Relaxed crystal structures

Mg3AlO2 (P63/mmc), relaxed in r2SCAN:
{"group": "P6_3/mmc", "cell": {"a": 3.013, "c": 18.95}, "sites": [["Mg", "2a", 0, 0, 0], ["Mg", "4f", "1/3", "2/3", 0.1285], ["Al", "2b", 0, 0, 0.25], ["O", "4f", "1/3", "2/3", 0.5635]]}

Mg3GaO2 (P63/mmc), relaxed in r2SCAN:
{"group": "P6_3/mmc", "cell": {"a": 3.024, "c": 18.546}, "sites": [["Mg", "2a", 0, 0, 0], ["Mg", "4f", "1/3", "2/3", 0.131], ["Ga", "2b", 0, 0, 0.25], ["O", "4f", "1/3", "2/3", 0.5648]]}

Mg2Al7O (R-3m), relaxed in r2SCAN:
{"group": "R-3m", "cell": {"a": 2.921, "c": 62.182}, "sites": [["O", "3a", 0, 0, 0], ["Mg", "6c", 0, 0, 0.3133], ["Al", "6c", 0, 0, 0.3916], ["Al", "6c", 0, 0, 0.0942], ["Al", "6c", 0, 0, 0.203], ["Al", "3b", 0, 0, 0.5]]}

Mg8AlO (P-3m1), relaxed in r2SCAN:
{"group": "P-3m1", "cell": {"a": 3.117, "c": 22.646}, "sites": [["O", "1a", 0, 0, 0], ["Mg", "2d", "1/3", "2/3", 0.054], ["Mg", "2d", "2/3", "1/3", 0.1675], ["Mg", "2d", "1/3", "2/3", 0.2812], ["Mg", "2d", "2/3", "1/3", 0.396], ["Al", "1b", 0, 0, 0.5]]}

Mg8AlO (P3m1), relaxed in r2SCAN:
{"group": "P3m1", "cell": {"a": 3.117, "c": 22.635}, "sites": [["O", "1a", 0, 0, 0], ["Mg", "1b", "1/3", "2/3", 0.054], ["Al", "1c", "2/3", "1/3", 0.1558], ["Mg", "1b", "1/3", "2/3", 0.2579], ["Mg", "1c", "2/3", "1/3", 0.3727], ["Mg", "1a", 0, 0, 0.4885], ["Mg", "1b", "1/3", "2/3", 0.6041], ["Mg", "1c", "2/3", "1/3", 0.7188], ["Mg", "1b", "1/3", "2/3", 0.8328], ["Mg", "1c", "2/3", "1/3", 0.9463]]}

MgAl7O (P4/nmm), relaxed in r2SCAN:
{"group": "P4/nmm", "origin": 2, "cell": {"a": 2.83, "c": 34.219}, "sites": [["O", "2c", 0.25, 0.25, 0.032], ["Mg", "2c", 0.25, 0.25, 0.9681], ["Al", "2c", 0.25, 0.25, 0.1197], ["Al", "2c", 0.25, 0.25, 0.8209], ["Al", "2c", 0.25, 0.25, 0.2381], ["Al", "2c", 0.25, 0.25, 0.7037], ["Al", "2c", 0.25, 0.25, 0.3545], ["Al", "2c", 0.25, 0.25, 0.5873], ["Al", "2c", 0.25, 0.25, 0.4709]]}

Mg4Al3O (R-3m), relaxed in r2SCAN:
{"group": "R-3m", "cell": {"a": 3.012, "c": 100.988}, "sites": [["Mg", "3a", 0, 0, 0], ["O", "6c", 0, 0, 0.3214], ["Mg", "6c", 0, 0, 0.3575], ["Mg", "6c", 0, 0, 0.4043], ["Mg", "6c", 0, 0, 0.4522], ["Mg", "3b", 0, 0, 0.5], ["Al", "6c", 0, 0, 0.0474], ["Al", "6c", 0, 0, 0.0948], ["Al", "6c", 0, 0, 0.1428]]}

MgAl (P-6m2), relaxed in r2SCAN:
{"group": "P-6m2", "cell": {"a": 2.999, "c": 4.867}, "sites": [["Mg", "1a", 0, 0, 0], ["Al", "1d", "1/3", "2/3", 0.5]]}

Mg3Al13O2 (P-3m1), relaxed in r2SCAN:
{"group": "P-3m1", "cell": {"a": 2.898, "c": 36.866}, "sites": [["Mg", "1a", 0, 0, 0], ["O", "2d", "1/3", "2/3", 0.0331], ["Mg", "2d", "2/3", "1/3", 0.0671], ["Al", "2c", 0, 0, 0.1316], ["Al", "2d", "1/3", "2/3", 0.1928], ["Al", "2d", "2/3", "1/3", 0.2543], ["Al", "2c", 0, 0, 0.3159], ["Al", "2d", "1/3", "2/3", 0.3772], ["Al", "2d", "2/3", "1/3", 0.4386], ["Al", "1b", 0, 0, 0.5]]}

Mg5Al15O3 (P4/mmm), relaxed in r2SCAN:
{"group": "P4/mmm", "cell": {"a": 2.887, "c": 41.238}, "sites": [["Mg", "1a", 0, 0, 0], ["O", "1c", 0.5, 0.5, 0], ["O", "2g", 0, 0, 0.0523], ["Mg", "2h", 0.5, 0.5, 0.0521], ["Mg", "2g", 0, 0, 0.1142], ["Al", "2h", 0.5, 0.5, 0.1679], ["Al", "2g", 0, 0, 0.216], ["Al", "2h", 0.5, 0.5, 0.2635], ["Al", "2g", 0, 0, 0.3107], ["Al", "2h", 0.5, 0.5, 0.3579], ["Al", "2g", 0, 0, 0.4054], ["Al", "2h", 0.5, 0.5, 0.4527], ["Al", "1b", 0, 0, 0.5]]}

Mg5Al16O3 (I4/mmm), relaxed in r2SCAN:
{"group": "I4/mmm", "cell": {"a": 2.881, "c": 86.744}, "sites": [["Mg", "2a", 0, 0, 0], ["O", "2b", 0, 0, 0.5], ["O", "4e", 0, 0, 0.0249], ["Mg", "4e", 0, 0, 0.4752], ["Mg", "4e", 0, 0, 0.0545], ["Al", "4e", 0, 0, 0.42], ["Al", "4e", 0, 0, 0.1028], ["Al", "4e", 0, 0, 0.3745], ["Al", "4e", 0, 0, 0.1482], ["Al", "4e", 0, 0, 0.3292], ["Al", "4e", 0, 0, 0.1933], ["Al", "4e", 0, 0, 0.284], ["Al", "4e", 0, 0, 0.2387]]}

Mg5Al16O3 (I4/mmm), relaxed in PBEsol:
{"group": "I4/mmm", "cell": {"a": 2.899, "c": 86.636}, "sites": [["Mg", "2a", 0, 0, 0], ["O", "2b", 0, 0, 0.5], ["O", "4e", 0, 0, 0.0249], ["Mg", "4e", 0, 0, 0.4751], ["Mg", "4e", 0, 0, 0.054], ["Al", "4e", 0, 0, 0.4206], ["Al", "4e", 0, 0, 0.1024], ["Al", "4e", 0, 0, 0.3748], ["Al", "4e", 0, 0, 0.1479], ["Al", "4e", 0, 0, 0.3293], ["Al", "4e", 0, 0, 0.1932], ["Al", "4e", 0, 0, 0.2841], ["Al", "4e", 0, 0, 0.2387]]}

Mg5Al16O3 (I4mm), relaxed in r2SCAN:
{"group": "I4mm", "cell": {"a": 2.87, "c": 87.952}, "sites": [["Mg", "2a", 0, 0, 0], ["Mg", "2a", 0, 0, 0.5254], ["Mg", "2a", 0, 0, 0.4742], ["Mg", "2a", 0, 0, 0.0526], ["Mg", "2a", 0, 0, 0.9394], ["O", "2a", 0, 0, 0.5022], ["O", "2a", 0, 0, 0.0278], ["O", "2a", 0, 0, 0.9768], ["Al", "2a", 0, 0, 0.5771], ["Al", "2a", 0, 0, 0.0998], ["Al", "2a", 0, 0, 0.6222], ["Al", "2a", 0, 0, 0.1447], ["Al", "2a", 0, 0, 0.6672], ["Al", "2a", 0, 0, 0.1895], ["Al", "2a", 0, 0, 0.7119], ["Al", "2a", 0, 0, 0.2344], ["Al", "2a", 0, 0, 0.7568], ["Al", "2a", 0, 0, 0.2794], ["Al", "2a", 0, 0, 0.8018], ["Al", "2a", 0, 0, 0.3241], ["Al", "2a", 0, 0, 0.8466], ["Al", "2a", 0, 0, 0.3691], ["Al", "2a", 0, 0, 0.8914], ["Al", "2a", 0, 0, 0.414]]}

Mg3Al13O2 (P-3m1), relaxed in r2SCAN:
{"group": "P-3m1", "cell": {"a": 2.896, "c": 73.802}, "sites": [["Mg", "1a", 0, 0, 0], ["O", "2d", "1/3", "2/3", 0.0166], ["Mg", "2d", "2/3", "1/3", 0.0332], ["O", "2c", 0, 0, 0.0497], ["Mg", "2d", "1/3", "2/3", 0.0667], ["Al", "2d", "2/3", "1/3", 0.0989], ["Al", "2c", 0, 0, 0.1295], ["Al", "2d", "1/3", "2/3", 0.1601], ["Al", "2d", "2/3", "1/3", 0.1909], ["Al", "2c", 0, 0, 0.2215], ["Al", "2d", "1/3", "2/3", 0.2521], ["Al", "2d", "2/3", "1/3", 0.2827], ["Al", "2c", 0, 0, 0.3134], ["Al", "2d", "1/3", "2/3", 0.3441], ["Al", "2d", "2/3", "1/3", 0.3747], ["Al", "2c", 0, 0, 0.4054], ["Al", "2d", "1/3", "2/3", 0.436], ["Al", "2d", "2/3", "1/3", 0.4667], ["Mg", "1b", 0, 0, 0.5]]}

Mg3Al13O2 (P4mm), relaxed in r2SCAN:
{"group": "P4mm", "cell": {"a": 2.867, "c": 65.886}, "sites": [["Mg", "1a", 0, 0, 0], ["Mg", "1b", 0.5, 0.5, 0.0334], ["Mg", "1a", 0, 0, 0.0665], ["Mg", "1b", 0.5, 0.5, 0.0997], ["Mg", "1a", 0, 0, 0.1364], ["Mg", "1b", 0.5, 0.5, 0.9532], ["O", "1b", 0.5, 0.5, 0.002], ["O", "1a", 0, 0, 0.0351], ["O", "1b", 0.5, 0.5, 0.0683], ["O", "1a", 0, 0, 0.1018], ["Al", "1b", 0.5, 0.5, 0.1696], ["Al", "1a", 0, 0, 0.1998], ["Al", "1b", 0.5, 0.5, 0.2298], ["Al", "1a", 0, 0, 0.2598], ["Al", "1b", 0.5, 0.5, 0.2898], ["Al", "1a", 0, 0, 0.3196], ["Al", "1b", 0.5, 0.5, 0.3496], ["Al", "1a", 0, 0, 0.3795], ["Al", "1b", 0.5, 0.5, 0.4095], ["Al", "1a", 0, 0, 0.4395], ["Al", "1b", 0.5, 0.5, 0.4695], ["Al", "1a", 0, 0, 0.4995], ["Al", "1b", 0.5, 0.5, 0.5294], ["Al", "1a", 0, 0, 0.5594], ["Al", "1b", 0.5, 0.5, 0.5893], ["Al", "1a", 0, 0, 0.6193], ["Al", "1b", 0.5, 0.5, 0.6493], ["Al", "1a", 0, 0, 0.6793], ["Al", "1b", 0.5, 0.5, 0.7093], ["Al", "1a", 0, 0, 0.7392], ["Al", "1b", 0.5, 0.5, 0.7692], ["Al", "1a", 0, 0, 0.799], ["Al", "1b", 0.5, 0.5, 0.829], ["Al", "1a", 0, 0, 0.859], ["Al", "1b", 0.5, 0.5, 0.8889], ["Al", "1a", 0, 0, 0.9191]]}
